Relaxed crystal structures

K2SrCr2O8 (R-3m), relaxed in r2SCAN+rVV10:
{"group": "R-3m", "cell": {"a": 5.588, "c": 20.945}, "sites": [["K", "6c", 0, 0, 0.1987], ["Sr", "3a", 0, 0, 0], ["Cr", "6c", 0, 0, 0.4016], ["O", "6c", 0, 0, 0.3238], ["O", "18h", 0.1603, 0.8397, 0.5728]]}

Sr2CrO4 (I4/mmm), relaxed in r2SCAN+rVV10:
{"group": "I4/mmm", "cell": {"a": 3.76, "c": 12.604}, "sites": [["Sr", "4e", 0, 0, 0.3538], ["Cr", "2a", 0, 0, 0], ["O", "4c", 0, 0.5, 0], ["O", "4e", 0, 0, 0.157]]}

SrCrO2 (P4/mmm), relaxed in r2SCAN+rVV10:
{"group": "P4/mmm", "cell": {"a": 3.964, "c": 3.399}, "sites": [["Sr", "1d", 0.5, 0.5, 0.5], ["Cr", "1a", 0, 0, 0], ["O", "2f", 0, 0.5, 0]]}

SrCr2O4 (P21/m), relaxed in r2SCAN+rVV10:
{"group": "P2_1/m", "cell": {"a": 5.103, "b": 5.834, "c": 6.021, "beta": 105.27}, "sites": [["Sr", "2e", 0.7042, 0.25, 0.5042], ["Cr", "2a", 0, 0, 0], ["Cr", "2e", 0.4929, 0.25, -0.0121], ["O", "4f", 0.3923, 0.0035, 0.1885], ["O", "2e", 0.8811, 0.25, 0.1714], ["O", "2e", 0.1101, 0.25, 0.816]]}

SrCr2O3 (Cmmm), relaxed in r2SCAN+rVV10:
{"group": "Cmmm", "cell": {"a": 3.957, "b": 11.908, "c": 3.393}, "sites": [["Sr", "2c", 0.5, 0, 0.5], ["Cr", "4i", 0, 0.1655, 0], ["O", "2a", 0, 0, 0], ["O", "4i", 0, 0.3309, 0]]}

Sr4Cr5O9 (Cmmm), relaxed in r2SCAN+rVV10:
{"group": "Cmmm", "cell": {"a": 3.961, "b": 35.7, "c": 3.398}, "sites": [["Sr", "4j", 0, 0.4444, 0.5], ["Sr", "4j", 0, 0.333, 0.5], ["Cr", "2a", 0, 0, 0], ["Cr", "4i", 0, 0.111, 0], ["Cr", "4i", 0, 0.2217, 0], ["O", "2b", 0.5, 0, 0], ["O", "4i", 0, 0.0555, 0], ["O", "4i", 0, 0.1663, 0], ["O", "4i", 0, 0.2768, 0], ["O", "4i", 0, 0.3887, 0]]}

SrCaCr2O4 (P4/mmm), relaxed in r2SCAN+rVV10:
{"group": "P4/mmm", "cell": {"a": 3.925, "c": 6.536}, "sites": [["Ca", "1c", 0.5, 0.5, 0], ["Sr", "1d", 0.5, 0.5, 0.5], ["Cr", "2g", 0, 0, 0.2214], ["O", "4i", 0, 0.5, 0.2354]]}

Sr4Cr5O9 (Cmmm), relaxed in r2SCAN:
{"group": "Cmmm", "cell": {"a": 3.97, "b": 35.788, "c": 3.428}, "sites": [["Sr", "4j", 0, 0.4444, 0.5], ["Sr", "4j", 0, 0.333, 0.5], ["Cr", "2a", 0, 0, 0], ["Cr", "4i", 0, 0.111, 0], ["Cr", "4i", 0, 0.2217, 0], ["O", "2b", 0.5, 0, 0], ["O", "4i", 0, 0.0555, 0], ["O", "4i", 0, 0.1663, 0], ["O", "4i", 0, 0.2767, 0], ["O", "4i", 0, 0.3887, 0]]}

SrCr(BO3)2 (R-3), relaxed in r2SCAN+rVV10:
{"group": "R-3", "cell": {"a": 4.832, "c": 16.09}, "sites": [["Sr", "3a", 0, 0, 0], ["Cr", "3b", 0, 0, 0.5], ["B", "6c", 0, 0, 0.2317], ["O", "18f", 0.2439, -0.0672, 0.2361]]}

Sr2Cr(BO3)2 (C2/m), relaxed in r2SCAN+rVV10:
{"group": "C2/m", "cell": {"a": 9.653, "b": 5.051, "c": 5.954, "beta": 116.48}, "sites": [["Sr", "4i", 0.7983, 0, 0.3079], ["Cr", "2a", 0, 0, 0], ["B", "4i", 0.4658, 0, 0.2406], ["O", "4i", 0.3116, 0, 0.1708], ["O", "8j", 0.5488, 0.2347, 0.2771]]}

Sr2Cr(BO3)2 (C2/m), relaxed in r2SCAN+rVV10:
{"group": "C2/m", "cell": {"a": 16.533, "b": 5.039, "c": 3.54, "beta": 107.58}, "sites": [["Sr", "4i", 0.1783, 0, 0.7442], ["Cr", "2a", 0, 0, 0], ["B", "4i", 0.1269, 0.5, 0.2933], ["O", "4i", 0.2027, 0.5, 0.6058], ["O", "8j", 0.0942, 0.258, 0.1436]]}

Sr2Cr(BO3)2 (C2/m), relaxed in r2SCAN+rVV10:
{"group": "C2/m", "cell": {"a": 8.906, "b": 5.306, "c": 6.31, "beta": 122.14}, "sites": [["Sr", "4i", 0.2407, 0, 0.6816], ["Cr", "2a", 0, 0, 0], ["B", "4i", 0.3932, 0, 0.2454], ["O", "4i", 0.2547, 0, 0.2884], ["O", "8j", 0.041, 0.275, 0.7772]]}
